Relaxed point defects in BiSe2 (C2/m)

Each is one defect in a periodic cell, named by the atoms that it adds and removes. Nearby atoms may have rearranged, and its site needn't be the most stable one. Unless it was free, the lattice is the bulk crystal's, which may come from another functional.

One Bi vacancy (Bi15Se32, charge +1), relaxed in r2SCAN+rVV10:
47
Lattice="-8.3748 -6.2449 -0.041 0.9845 -6.2449 9.5811 -7.3902 4.1632 9.5401" pbc="T T T"
Se -7.226 -4.054 3.229
Se -4.796 -6.303 4.397
Se -4.658 -1.95 4.39
Se -10.934 -4.909 5.02
Se -2.486 -1.244 4.951
Bi -6.462 -4.276 5.807
Bi -6.362 -8.257 5.865
Bi -6.413 -0.06 5.853
Se -8.422 -6.184 6.253
Se -0.035 -4.111 6.274
Se -8.534 -2.249 6.279
Se -3.716 -4.343 7.906
Se -12.081 -2.057 7.992
Se -3.915 0.028 7.974
Se -3.469 -8.411 8.155
Bi -2.034 -1.986 8.162
Bi -10.213 -4.097 8.284
Bi -1.725 -6.357 8.554
Bi -9.898 -0.094 8.704
Se -6.297 -6.518 9.029
Se -6.389 -1.901 8.97
Se -6.25 -10.114 9.09
Se -6.351 2.227 9.103
Se -8.33 -7.003 10.017
Se -8.462 -2.485 10.016
Se -8.296 -9.643 10.056
Se -8.448 1.942 10.185
Bi -4.644 -4.104 10.484
Bi -13.024 -2.133 10.645
Bi -4.885 0.105 10.569
Bi -4.523 -8.293 10.825
Se -11.192 -8.268 10.884
Se -11.115 -4.183 10.978
Se -2.654 -6.021 11.109
Se -11.053 -0.044 11.177
Se -14.654 -4.131 12.838
Se -6.484 -2.062 12.808
Se -6.578 -6.312 12.904
Bi -8.241 0.183 13.179
Bi -8.328 -8.478 13.254
Bi -8.646 -4.161 13.506
Se -12.197 -6.158 13.91
Se -3.804 -4.4 13.965
Se -9.963 -1.874 14.731
Se -9.989 -6.349 14.768
Bi -5.374 -1.958 15.304
Se -7.363 -4.116 15.891

One Bi vacancy (Bi15Se32, charge -1), relaxed in r2SCAN+rVV10:
47
Lattice="-8.3748 -6.2449 -0.041 0.9845 -6.2449 9.5811 -7.3902 4.1632 9.5401" pbc="T T T"
Se -7.232 -4.065 3.19
Se -4.758 -6.366 4.367
Se -4.643 -2.113 4.371
Se -10.921 -4.385 5.123
Se -2.442 -1.698 5.064
Bi -6.376 -4.315 5.734
Bi -6.361 -0.105 5.767
Bi -6.382 -8.286 5.853
Se -8.379 -6.225 6.142
Se -8.383 -2.189 6.219
Se -0.071 -4.108 6.271
Se -12.032 -2.167 7.947
Se -3.595 -8.375 7.989
Se -3.6 -4.212 7.983
Se -3.672 -0.072 8.009
Bi -10.051 -4.271 8.533
Bi -10.019 -8.338 8.575
Bi -10.041 -0.077 8.601
Bi -1.722 -6.267 8.681
Se -6.357 -10.319 8.989
Se -6.341 -6.125 9.002
Se -6.363 -1.893 8.984
Se -6.378 2.165 9.063
Se -8.474 -10.418 10.094
Se -8.463 -6.322 10.087
Se -8.473 -2.244 10.055
Se -8.493 1.905 10.141
Bi -13.173 -2.025 10.434
Bi -4.767 -8.246 10.505
Bi -4.767 -4.081 10.47
Bi -4.769 0.089 10.543
Se -11.168 -8.261 11.08
Se -11.176 -4.086 11.055
Se -11.197 0.061 11.076
Se -2.853 -6.139 11.16
Se -6.459 -6.258 12.847
Se -14.619 -4.191 12.811
Se -6.45 -2.095 12.853
Bi -8.424 -8.564 13.244
Bi -8.394 0.345 13.218
Bi -8.487 -4.144 13.404
Se -12.169 -6.234 13.947
Se -3.771 -4.178 13.997
Se -9.941 -1.911 14.727
Se -9.95 -6.367 14.758
Bi -5.37 -2.038 15.357
Se -7.364 -4.203 15.884

One Bi vacancy (Bi15Se32, charge -3), relaxed in r2SCAN+rVV10:
47
Lattice="-8.3748 -6.2449 -0.041 0.9845 -6.2449 9.5811 -7.3902 4.1632 9.5401" pbc="T T T"
Se -7.376 -4.147 3.165
Se -4.789 -6.485 4.362
Se -4.745 -2.287 4.378
Se -2.514 -1.566 5.005
Se -10.881 -4.154 5.156
Bi -6.445 -4.451 5.674
Bi -6.264 -0.204 5.67
Bi -6.431 -8.392 5.903
Se -8.451 -6.4 6.212
Se -8.333 -2.177 6.188
Se -0.069 -4.2 6.297
Se -3.628 -4.224 7.984
Se -12.028 -2.158 7.968
Se -3.69 -0.06 8.012
Se -3.61 -8.4 8.057
Bi -10.017 -8.366 8.442
Bi -10.036 -4.304 8.493
Bi -1.725 -6.287 8.648
Bi -10.044 -0.076 8.579
Se -6.334 -10.249 9.014
Se -6.344 -1.882 9.015
Se -6.309 -6.119 9.05
Se -6.362 2.195 9.081
Se -8.497 -10.402 10.033
Se -8.471 -2.275 10.04
Se -8.471 -6.362 10.051
Se -8.494 1.927 10.123
Bi -4.737 -4.056 10.517
Bi -13.167 -1.991 10.471
Bi -4.742 0.102 10.598
Bi -4.75 -8.228 10.656
Se -11.129 -8.232 11.031
Se -11.152 -4.065 11.032
Se -11.164 0.057 11.083
Se -2.808 -6.128 11.167
Se -6.424 -6.19 12.801
Se -14.633 -4.185 12.835
Se -6.399 -2.049 12.843
Bi -8.521 -8.455 13.278
Bi -8.518 0.494 13.349
Bi -8.429 -4.016 13.39
Se -12.142 -6.287 13.946
Se -3.752 -4.199 13.995
Se -9.904 -6.256 14.733
Se -9.975 -1.86 14.699
Bi -5.256 -2.149 15.316
Se -7.333 -4.212 15.865

One Bi vacancy (Bi15Se32, charge -2, atomic moments summing to 0.7 μB), relaxed in r2SCAN+rVV10:
47
Lattice="-8.3748 -6.2449 -0.041 0.9845 -6.2449 9.5811 -7.3902 4.1632 9.5401" pbc="T T T"
Se -7.286 -4.119 3.196
Se -4.776 -6.39 4.37
Se -4.693 -2.179 4.369
Se -2.473 -1.649 5.014
Se -10.902 -4.358 5.098
Bi -6.394 -4.346 5.736
Bi -6.318 -0.126 5.719
Bi -6.408 -8.292 5.871
Se -8.413 -6.251 6.194
Se -8.363 -2.169 6.206
Se -0.062 -4.136 6.281
Se -12.033 -2.16 7.947
Se -3.605 -8.381 8.016
Se -3.6 -4.21 8.003
Se -3.678 -0.073 8.012
Bi -10.005 -8.34 8.541
Bi -10.044 -4.285 8.495
Bi -10.036 -0.081 8.581
Bi -1.726 -6.278 8.663
Se -6.343 -10.302 9.005
Se -6.315 -6.131 9.035
Se -6.346 -1.899 8.994
Se -6.368 2.17 9.07
Se -8.473 -2.254 10.032
Se -8.481 -10.408 10.074
Se -8.461 -6.32 10.076
Se -8.492 1.905 10.132
Bi -4.751 -4.074 10.508
Bi -13.152 -2.024 10.454
Bi -4.754 -8.25 10.568
Bi -4.761 0.099 10.562
Se -11.159 -4.085 11.038
Se -11.148 -8.244 11.065
Se -11.176 0.051 11.075
Se -2.837 -6.137 11.158
Se -6.458 -6.24 12.826
Se -14.641 -4.178 12.824
Se -6.45 -2.091 12.848
Bi -8.457 -8.56 13.257
Bi -8.449 0.393 13.271
Bi -8.478 -4.124 13.415
Se -12.173 -6.218 13.95
Se -3.772 -4.158 13.983
Se -9.942 -6.365 14.743
Se -9.954 -1.896 14.718
Bi -5.337 -2.047 15.331
Se -7.349 -4.204 15.881

One Se vacancy (Bi16Se31, charge +2), loosely relaxed in r2SCAN+rVV10:
47
Lattice="-8.3748 -6.2449 -0.041 0.9845 -6.2449 9.5811 -7.3902 4.1632 9.5401" pbc="T T T"
Se -7.411 -4.149 3.247
Bi -9.562 -6.139 3.751
Se -4.833 -6.322 4.338
Se -4.853 -2.215 4.327
Se -11.017 -4.097 5.157
Se -2.69 -1.899 5.289
Bi -6.364 -0.113 5.71
Bi -6.328 -8.345 5.828
Bi -6.349 -4.255 5.774
Se -8.423 -6.29 6.246
Se -8.419 -2.122 6.214
Se 0.009 -4.202 6.342
Se -11.941 -2.177 7.945
Se -3.571 -8.392 7.99
Se -3.534 -4.318 7.969
Bi -9.832 -8.613 8.475
Bi -10.054 -0.026 8.532
Bi -1.62 -6.391 8.655
Bi -9.898 -4.167 8.677
Se -6.286 -10.248 8.992
Se -6.282 -6.125 8.964
Se -6.269 -1.937 9.046
Se -6.163 2.034 9.003
Se -8.406 -6.443 10.023
Se -8.405 -2.265 10.03
Se -8.302 1.845 10.037
Se -8.416 -10.446 10.056
Bi -4.708 -4.018 10.433
Bi -13.092 -1.981 10.413
Bi -4.709 -8.206 10.51
Se -11.251 -8.061 10.827
Bi -4.97 0.19 11.037
Se -2.716 -6.183 11.146
Se -11.197 -4.129 11.088
Se -11.137 0.062 11.054
Se -6.449 -6.24 12.794
Se -14.809 -4.124 12.843
Se -6.453 -1.976 12.841
Bi -8.46 -8.291 13.241
Bi -8.528 -4.09 13.265
Bi -8.561 0.136 13.428
Se -12.202 -6.283 13.924
Se -3.85 -4.242 13.853
Se -9.95 -6.172 14.664
Se -9.999 -2.05 14.729
Bi -5.31 -2.21 15.326
Se -7.386 -4.192 15.777

One Se vacancy (Bi16Se31, charge -2), loosely relaxed in r2SCAN+rVV10:
47
Lattice="-8.3748 -6.2449 -0.041 0.9845 -6.2449 9.5811 -7.3902 4.1632 9.5401" pbc="T T T"
Se -7.485 -4.043 3.309
Bi -9.507 -6.043 3.875
Se -4.88 -2.079 4.296
Se -4.847 -6.204 4.401
Se -2.686 -1.968 5.226
Se -11.058 -3.95 5.257
Bi -6.435 0.045 5.739
Bi -6.33 -8.304 5.858
Bi -6.34 -3.994 5.869
Se -0.018 -4.091 6.283
Se -8.438 -2.029 6.267
Se -8.433 -6.16 6.354
Se -3.406 -4.644 7.899
Se -12.016 -2.261 8.132
Se -5.352 -1.974 8.069
Bi -9.982 -8.714 8.544
Bi -1.612 -6.638 8.779
Bi -10.261 -4.438 8.875
Bi -9.841 -0.453 8.878
Se -6.278 -10.323 9.012
Se -6.367 -6.237 8.988
Se -6.314 2.316 8.999
Bi -4.511 0.082 9.855
Se -8.427 -10.542 10.035
Se -8.466 -6.632 10.093
Bi -4.892 -3.92 10.099
Se -8.326 -2.489 10.143
Se -8.293 1.668 10.201
Bi -4.717 -8.246 10.545
Bi -13.123 -2.057 10.655
Se -11.213 -8.279 10.961
Se -2.853 -6.141 11.169
Se -11.14 0.058 11.233
Se -11.38 -4.2 11.37
Se -6.45 -6.168 12.767
Se -6.404 -1.915 12.846
Se -14.832 -3.964 12.9
Bi -8.516 -3.841 12.971
Bi -8.537 -8.068 13.339
Bi -8.46 0.211 13.253
Se -3.879 -4.122 13.922
Se -12.26 -6.285 14.012
Se -9.952 -1.973 14.598
Se -9.999 -5.971 14.718
Bi -5.42 -2.144 15.418
Se -7.496 -4.164 15.704
Se -10.915 -4.424 17.634

One Se vacancy (Bi16Se31, charge -1, atomic moments summing to 0.7 μB), relaxed in r2SCAN+rVV10:
47
Lattice="-8.3748 -6.2449 -0.041 0.9845 -6.2449 9.5811 -7.3902 4.1632 9.5401" pbc="T T T"
Se -7.437 -4.041 3.33
Bi -9.489 -6.033 3.879
Se -4.866 -6.194 4.401
Se -4.854 -2.111 4.39
Se -11.048 -3.907 5.188
Se -2.678 -1.864 5.344
Bi -6.4 0.023 5.737
Bi -6.306 -8.301 5.815
Bi -6.388 -4.046 5.923
Se -8.457 -2.019 6.234
Se 0.001 -4.12 6.313
Se -8.423 -6.175 6.365
Se -3.567 -8.504 8.045
Se -3.416 -4.456 7.98
Se -12.042 -2.279 8.048
Se -5.86 -2.11 8.516
Bi -9.85 -8.67 8.654
Bi -1.601 -6.58 8.707
Bi -9.946 -0.363 8.719
Bi -10.233 -4.417 8.773
Se -6.291 2.249 8.911
Se -6.244 -10.328 9.008
Se -6.305 -6.186 9.015
Bi -4.506 0.01 9.83
Se -8.462 -2.455 9.966
Se -8.361 -10.599 10.078
Se -8.406 -6.519 10.125
Se -8.31 1.684 10.08
Bi -4.725 -4.067 10.348
Bi -4.71 -8.28 10.528
Bi -13.112 -2.092 10.586
Se -11.149 -8.258 11.023
Se -2.753 -6.221 11.168
Se -11.156 0.02 11.159
Se -11.311 -4.2 11.281
Se -6.42 -6.138 12.792
Se -6.484 -1.882 12.771
Se -14.854 -3.988 12.872
Bi -8.534 -3.911 13.133
Bi -8.505 -8.1 13.274
Bi -8.498 0.244 13.355
Se -12.256 -6.247 13.91
Se -3.869 -4.178 13.866
Se -10.015 -6.033 14.696
Se -9.99 -1.977 14.673
Bi -5.399 -2.118 15.292
Se -7.471 -4.14 15.711

One interstitial Bi atom (Bi17Se32, charge +1), loosely relaxed in r2SCAN+rVV10:
49
Lattice="-8.3748 -6.2449 -0.041 0.9845 -6.2449 9.5811 -7.3902 4.1632 9.5401" pbc="T T T"
Se -7.338 -4.144 3.27
Bi -9.473 -6.132 3.722
Se -4.74 -2.275 4.307
Se -4.8 -6.357 4.458
Se -10.904 -4.021 5.104
Se -2.551 -1.997 5.186
Bi -6.237 -0.099 5.582
Bi -6.344 -4.183 5.851
Bi -6.364 -8.257 6.061
Se -8.319 -2.079 6.15
Se -8.426 -6.214 6.287
Se 0.03 -4.202 6.393
Se -3.571 0.028 7.812
Se -3.56 -8.305 8.052
Se -3.602 -4.169 8.07
Se -11.994 -2.066 8.061
Bi -10.021 -0.011 8.531
Bi -10.072 -8.312 8.613
Bi -10.109 -4.173 8.614
Bi -1.646 -6.22 8.694
Se -6.499 -2.812 8.857
Bi -6.092 0.045 8.921
Se -6.263 -6.369 9.04
Se -6.476 2.896 9.017
Se -6.257 -10.237 9.118
Se -8.423 -10.357 10.12
Se -8.42 -6.276 10.075
Se -8.46 -2.103 10.054
Se -8.448 2.111 10.112
Bi -4.709 -8.237 10.576
Bi -4.693 -4.197 10.632
Bi -12.978 -1.845 10.679
Se -10.915 0.077 11.134
Se -11.129 -8.333 11.158
Se -2.706 -6.164 11.216
Se -11.117 -4.083 11.176
Bi -12.944 -6.198 11.611
Se -6.395 -6.193 12.683
Se -14.715 -4.118 12.948
Se -6.358 -2.056 12.89
Bi -8.395 -8.271 13.172
Bi -8.476 -4.066 13.248
Bi -8.438 0.093 13.396
Se -3.778 -4.115 13.931
Se -12.108 -6.25 14.431
Se -9.78 -6.184 14.767
Se -9.94 -2.041 14.757
Bi -5.378 -2.217 15.529
Se -7.335 -4.238 15.768

One interstitial Bi atom (Bi17Se32, charge +3), loosely relaxed in r2SCAN+rVV10:
49
Lattice="-8.3748 -6.2449 -0.041 0.9845 -6.2449 9.5811 -7.3902 4.1632 9.5401" pbc="T T T"
Bi -0.658 -0.564 1.44
Se -7.543 -4.216 3.291
Bi -9.704 -6.058 4.434
Se -4.826 -2.081 4.369
Se -4.882 -6.357 4.47
Se -2.641 -2.217 5.32
Se -11.08 -3.831 5.396
Bi -6.304 -4.138 5.744
Bi -6.342 -0.054 5.874
Bi -6.312 -8.5 6.059
Se -0.06 -4.207 6.243
Se -8.432 -2.112 6.297
Se -8.283 -6.231 6.652
Se -3.712 -8.358 7.925
Se -3.791 -4.099 8.014
Bi -1.929 -6.097 8.141
Se -3.703 0.017 8.085
Se -12.046 -2.225 8.151
Bi -10.215 -0.115 8.253
Bi -10.137 -8.195 8.54
Bi -9.957 -4.225 8.713
Se -6.276 -10.121 8.892
Se -6.245 2.473 8.994
Se -6.325 -1.998 9.118
Se -6.369 -6.065 9.175
Se -8.43 -10.48 9.793
Se -8.016 1.056 9.885
Se -8.452 -2.259 10.149
Se -8.476 -6.438 10.242
Bi -4.747 -8.177 10.494
Bi -4.839 -3.953 10.6
Bi -4.69 0.11 10.668
Bi -12.773 -1.897 10.832
Se -2.592 -6.211 10.912
Se -11.007 0.209 10.989
Se -11.195 -8.185 11.128
Se -11.097 -4.096 11.249
Se -6.354 -6.254 12.918
Se -6.406 -2.075 12.859
Se -14.845 -4.101 12.971
Bi -8.419 0.078 13.213
Bi -8.43 -8.238 13.316
Bi -8.452 -4.131 13.28
Se -12.269 -6.292 14.008
Se -3.841 -4.273 14.005
Se -9.992 -2.02 14.627
Se -10.011 -6.157 14.73
Bi -5.397 -2.212 15.396
Se -7.437 -4.209 15.843

One interstitial Bi atom (Bi17Se32, charge +5), loosely relaxed in r2SCAN+rVV10:
49
Lattice="-8.3748 -6.2449 -0.041 0.9845 -6.2449 9.5811 -7.3902 4.1632 9.5401" pbc="T T T"
Bi -2.284 -1.731 2.313
Se -7.255 -4.086 3.377
Bi -9.371 -5.737 4.191
Se -4.708 -6.023 4.495
Se -4.629 -2.003 4.541
Se -10.947 -3.748 5.392
Se -2.423 -1.992 5.457
Bi -6.209 -8.285 5.652
Bi -6.201 0.086 5.826
Bi -6.27 -3.941 5.978
Se -8.353 -1.99 6.268
Se 0.211 -4.176 6.419
Se -8.162 -6.149 6.533
Se -3.866 -8.506 7.781
Se -3.713 -4.066 7.95
Bi -1.893 -6.215 8.186
Se -12.056 -2.219 8.187
Bi -10.267 -0.204 8.221
Se -3.615 0.041 8.158
Bi -10.141 -8.212 8.533
Bi -9.947 -4.174 8.741
Se -6.38 -1.733 9.029
Se -6.557 -11.306 9.136
Se -6.436 -6.084 9.098
Se -6.221 2.792 9.06
Se -8.363 1.97 9.453
Se -8.612 -10.982 10.129
Se -8.498 -1.998 10.089
Bi -4.938 -8.283 10.282
Se -8.491 -6.331 10.256
Bi -5.026 -3.817 10.368
Se -3.136 -6.275 10.764
Bi -12.906 -6.237 10.796
Se -11.105 0.218 10.929
Se -11.156 -8.366 11.121
Se -11.003 -4.151 11.295
Bi -12.962 -2.155 11.258
Se -14.835 -4.001 12.718
Se -6.281 -1.97 12.804
Se -6.193 -6.253 12.852
Bi -8.241 -4.211 13.052
Bi -8.358 -8.142 13.293
Bi -8.338 -0.154 13.556
Se -12.111 -6.284 13.887
Se -3.654 -4.258 13.922
Se -9.861 -6.072 14.607
Se -9.851 -2.259 14.669
Bi -5.21 -2.192 15.322
Se -7.347 -4.095 15.677

One interstitial Bi atom (Bi17Se32, charge -1), relaxed in r2SCAN+rVV10:
49
Lattice="-8.3748 -6.2449 -0.041 0.9845 -6.2449 9.5811 -7.3902 4.1632 9.5401" pbc="T T T"
Se -7.04 -4.081 3.349
Bi -9.313 -5.855 3.496
Se -4.682 -6.325 4.409
Se -4.643 -2.073 4.437
Bi -1.966 -4.251 4.858
Se -2.445 -1.497 5.143
Se -10.953 -4.146 5.247
Bi -6.394 -8.296 5.595
Bi -6.274 -0.068 5.753
Bi -6.205 -4.273 5.962
Se -8.35 -6.106 6.192
Se -8.23 -2.205 6.282
Se 0.048 -4.187 6.639
Se -3.425 -4.151 7.948
Se -12.006 -2.139 7.891
Se -3.41 -0.068 7.899
Se -3.651 -8.316 8.124
Bi -10.081 0.022 8.131
Bi -9.883 -4.146 8.519
Bi -9.909 -8.346 8.672
Bi -1.515 -6.302 8.699
Se -6.18 -1.968 8.914
Se -6.26 2.412 8.871
Se -6.202 -6.064 9.001
Se -6.242 -10.07 9.166
Se -8.355 -2.08 9.893
Se -8.376 1.89 9.881
Se -8.337 -6.161 10.058
Se -8.337 -10.561 10.23
Bi -12.903 -6.019 10.297
Bi -4.712 -4.016 10.431
Bi -13.046 -1.861 10.411
Bi -4.481 -8.313 10.776
Se -11.052 -3.96 11.034
Se -10.943 0.066 10.968
Se -11.129 -8.119 11.126
Se -2.649 -6.072 11.18
Bi -7.229 -0.154 12.185
Se -14.803 -3.692 12.643
Se -6.475 -2.782 12.745
Se -6.339 -6.397 12.842
Bi -8.645 -4.648 13.221
Bi -8.501 -8.328 13.459
Se -13.086 -6.325 13.52
Se -3.76 -4.182 13.925
Se -10.106 -6.525 14.742
Se -9.976 -2.822 14.916
Bi -5.392 -2.254 15.257
Se -7.434 -4.304 15.763

One interstitial Bi atom (Bi17Se32, charge -3), relaxed in r2SCAN+rVV10:
49
Lattice="-8.3748 -6.2449 -0.041 0.9845 -6.2449 9.5811 -7.3902 4.1632 9.5401" pbc="T T T"
Se -0.683 -0.978 1.053
Se -7.296 -4.185 3.336
Bi -9.408 -6.173 3.68
Se -4.822 -6.38 4.422
Se -4.812 -2.254 4.404
Se -10.959 -4.072 5.088
Se -2.589 -1.955 5.208
Bi -6.39 -0.078 5.79
Bi -6.346 -4.307 5.909
Bi -6.291 -8.454 5.975
Se -8.41 -2.128 6.204
Se -8.379 -6.321 6.366
Se -0.058 -4.197 6.351
Se -11.844 -2.439 7.74
Se -3.513 -7.989 7.891
Se -3.467 -0.273 8.037
Bi -10.35 0.034 7.959
Se -3.638 -4.164 8.119
Se -6.046 -10.593 8.445
Bi -9.909 -4.417 8.505
Se -5.979 1.811 8.463
Bi -9.916 -8.482 8.771
Se -6.333 -6.114 9.042
Bi -1.584 -5.995 9.004
Se -6.288 -2.073 9.021
Bi -7.957 0.552 9.895
Bi -13.241 -2.11 10.038
Se -8.338 -2.625 10.139
Bi -4.798 -8.509 10.233
Se -8.417 -6.4 10.17
Bi -4.559 0.076 10.537
Se -8.63 -10.264 10.639
Bi -4.836 -4.151 10.609
Se -11.213 -0.061 10.747
Se -11.089 -4.103 11.029
Se -11.224 -8.247 11.201
Se -3.11 -6.362 11.222
Se -6.438 -6.2 12.822
Se -6.39 -1.984 12.944
Se -14.727 -4.103 12.976
Bi -8.464 -8.459 13.063
Bi -8.403 -3.991 13.224
Bi -8.417 0.132 13.341
Se -12.281 -6.354 13.959
Se -3.863 -4.18 13.977
Se -9.977 -6.209 14.492
Se -9.968 -1.956 14.715
Bi -5.309 -2.123 15.612
Se -7.46 -4.218 15.815

One interstitial Bi atom (Bi17Se32, charge +2, atomic moments summing to 0.7 μB), loosely relaxed in r2SCAN+rVV10:
49
Lattice="-8.3748 -6.2449 -0.041 0.9845 -6.2449 9.5811 -7.3902 4.1632 9.5401" pbc="T T T"
Se -7.321 -4.16 3.268
Bi -9.483 -6.131 3.713
Se -4.735 -2.268 4.308
Se -4.797 -6.35 4.454
Se -10.903 -4.034 5.118
Se -2.552 -1.977 5.206
Bi -6.249 -0.135 5.552
Bi -6.328 -4.191 5.848
Bi -6.393 -8.226 6.048
Se -8.336 -2.093 6.143
Se -8.427 -6.22 6.278
Se 0.027 -4.192 6.394
Se -3.562 0.024 7.871
Se -3.579 -8.309 8.033
Se -3.599 -4.149 8.085
Se -12.004 -2.091 8.053
Bi -10.054 -0.01 8.525
Bi -10.029 -8.338 8.649
Bi -10.089 -4.155 8.64
Bi -1.663 -6.234 8.668
Se -6.514 -2.773 8.853
Bi -6.055 0.045 8.936
Se -6.264 -6.343 9.038
Se -6.512 2.865 9.009
Se -6.26 -10.244 9.11
Se -8.417 -10.387 10.12
Se -8.406 -6.271 10.093
Se -8.466 -2.081 10.068
Se -8.481 2.102 10.119
Bi -4.726 -8.23 10.559
Bi -4.682 -4.186 10.639
Bi -12.996 -1.831 10.664
Se -10.952 0.075 11.121
Se -11.11 -8.338 11.194
Se -2.723 -6.157 11.195
Se -11.095 -4.058 11.21
Bi -12.861 -6.17 11.647
Se -6.408 -6.197 12.697
Se -14.702 -4.131 12.932
Se -6.342 -2.035 12.895
Bi -8.375 -8.322 13.147
Bi -8.474 -4.029 13.257
Bi -8.442 0.109 13.408
Se -3.78 -4.152 13.947
Se -12.092 -6.247 14.368
Se -9.774 -6.211 14.693
Se -9.945 -2.026 14.773
Bi -5.391 -2.237 15.512
Se -7.346 -4.229 15.782

One interstitial Se atom (Bi16Se33, charge +2), relaxed in r2SCAN+rVV10:
49
Lattice="-8.3748 -6.2449 -0.041 0.9845 -6.2449 9.5811 -7.3902 4.1632 9.5401" pbc="T T T"
Se -7.385 -4.151 3.202
Bi -9.366 -6.336 3.598
Se -4.767 -6.367 4.354
Se -4.802 -2.085 4.39
Se -10.998 -4.124 4.843
Se -2.559 -2.014 5.179
Bi -6.288 -4.259 5.709
Bi -6.231 -8.451 5.803
Bi -6.267 -0.098 5.923
Se -8.379 -6.283 6.186
Se -8.369 -2.152 6.24
Se -0.026 -4.154 6.33
Bi -10.197 -4.196 7.552
Se -3.682 -8.334 8.001
Se -3.766 -4.244 8.03
Se -12.016 -2.075 7.955
Se -3.639 -0.078 7.965
Bi -1.744 -2.294 8.494
Bi -10.092 0.062 8.505
Bi -1.669 -6.309 8.653
Se -6.314 -10.383 9.044
Se -6.364 -6.184 9.033
Se -6.345 -1.899 9.122
Se -6.32 2.234 9.082
Se -8.468 -10.526 10.069
Se -8.338 -6.856 10.139
Se -8.474 2.085 10.106
Se -8.422 -1.618 10.235
Se -8.864 -4.264 10.3
Bi -4.73 -8.227 10.539
Bi -13.156 -1.91 10.488
Bi -4.665 0.058 10.517
Bi -4.737 -4.103 10.594
Se -11.146 -8.289 11.05
Se -11.174 0.123 11.063
Se -2.82 -6.167 11.17
Se -11.002 -4.131 11.386
Se -14.69 -4.167 12.805
Se -6.391 -6.186 12.959
Se -6.378 -2.048 12.975
Bi -8.373 -8.147 13.219
Bi -8.408 0.006 13.29
Bi -8.475 -4.04 13.534
Se -12.186 -6.401 13.986
Se -3.956 -4.218 14.055
Se -9.956 -6.232 14.801
Se -9.986 -1.908 14.816
Bi -5.393 -2.125 15.564
Se -7.375 -4.2 16.02

One interstitial Se atom (Bi16Se33, charge +4), loosely relaxed in r2SCAN+rVV10:
49
Lattice="-8.3748 -6.2449 -0.041 0.9845 -6.2449 9.5811 -7.3902 4.1632 9.5401" pbc="T T T"
Se -7.42 -4.165 3.226
Bi -9.447 -6.212 3.82
Se -4.756 -6.365 4.329
Se -4.848 -2.085 4.402
Se -10.982 -4.028 5.094
Se -2.624 -2.035 5.217
Bi -6.269 -4.277 5.695
Bi -6.302 -8.372 5.77
Bi -6.327 -0.07 5.976
Se -8.394 -6.246 6.327
Se -0.033 -4.144 6.332
Se -8.359 -2.157 6.313
Se -12.313 -2.029 7.916
Se -3.743 -8.26 7.986
Bi -10.36 -4.056 7.983
Se -3.621 -0.03 8.012
Se -3.869 -4.254 8.063
Bi -10.312 0.016 8.167
Bi -1.776 -2.255 8.295
Bi -1.907 -6.19 8.374
Se -6.391 -10.534 9.004
Se -6.316 -6.257 9.068
Se -6.251 -1.701 9.127
Se -6.312 1.836 9.08
Se -8.454 -10.106 10.105
Se -8.282 -7.095 10.146
Se -8.272 -1.267 10.116
Se -8.336 1.394 10.088
Se -8.535 -4.601 10.301
Bi -4.673 -8.237 10.63
Bi -12.859 -6.204 10.623
Bi -13.252 -1.788 10.577
Bi -4.617 -4.173 10.804
Se -11.025 -8.409 11.017
Se -10.786 -4.043 11.03
Se -11.175 0.051 10.951
Se -2.719 -6.252 11.091
Se -14.775 -4.098 12.81
Se -6.407 -2.025 12.881
Se -6.379 -6.162 12.985
Bi -8.393 -8.161 13.343
Bi -8.425 0.104 13.332
Bi -8.403 -4.016 13.48
Se -12.211 -6.339 13.922
Se -3.884 -4.253 14.056
Se -9.993 -6.16 14.742
Se -9.975 -1.904 14.791
Bi -5.367 -2.122 15.423
Se -7.394 -4.176 16.013

One interstitial Se atom (Bi16Se33, charge -2), relaxed in r2SCAN+rVV10:
49
Lattice="-8.3748 -6.2449 -0.041 0.9845 -6.2449 9.5811 -7.3902 4.1632 9.5401" pbc="T T T"
Se -3.787 -3.59 1.501
Se -7.403 -4.204 3.181
Bi -9.38 -6.341 3.54
Se -4.853 -2.259 4.266
Se -4.769 -6.41 4.609
Se -10.983 -4.178 4.964
Se -2.63 -2.026 5.108
Bi -6.324 -0.175 5.657
Bi -6.458 -4.161 5.85
Bi -6.361 -8.443 6.035
Se -8.507 -2.13 6.043
Se -8.504 -6.286 6.14
Se -0.024 -4.251 6.376
Se -3.651 0.072 7.701
Se -3.662 -8.291 7.904
Se -3.507 -4.277 7.893
Se -6.065 -2.187 8.192
Se -11.937 -2.061 8.191
Bi -10.095 -4.252 8.435
Bi -10.062 -8.358 8.511
Bi -9.995 0.062 8.599
Bi -1.682 -6.287 8.679
Se -6.414 -6.093 8.745
Se -6.355 -10.166 8.954
Se -6.314 2.607 9.223
Se -8.274 -2.101 9.736
Se -8.465 -6.265 9.947
Se -8.493 -10.335 10.021
Bi -5.073 0.034 10.012
Bi -4.872 -4.005 10.235
Se -8.414 2.021 10.246
Bi -4.877 -8.134 10.374
Se -11.39 -8.2 10.91
Se -11.369 -4.707 10.934
Bi -12.558 -2.148 10.9
Se -2.947 -6.006 11.099
Se -9.798 -2.197 11.679
Se -6.504 -6.228 12.734
Se -14.694 -4.198 12.92
Se -6.469 -2.168 12.947
Bi -8.499 -8.372 13.082
Bi -8.456 -0.039 13.336
Bi -8.525 -4.138 13.589
Se -3.895 -4.189 13.887
Se -12.281 -6.283 14.033
Se -10.034 -6.426 14.788
Se -9.926 -1.994 14.992
Bi -5.346 -2.197 15.463
Se -7.268 -4.287 16.067
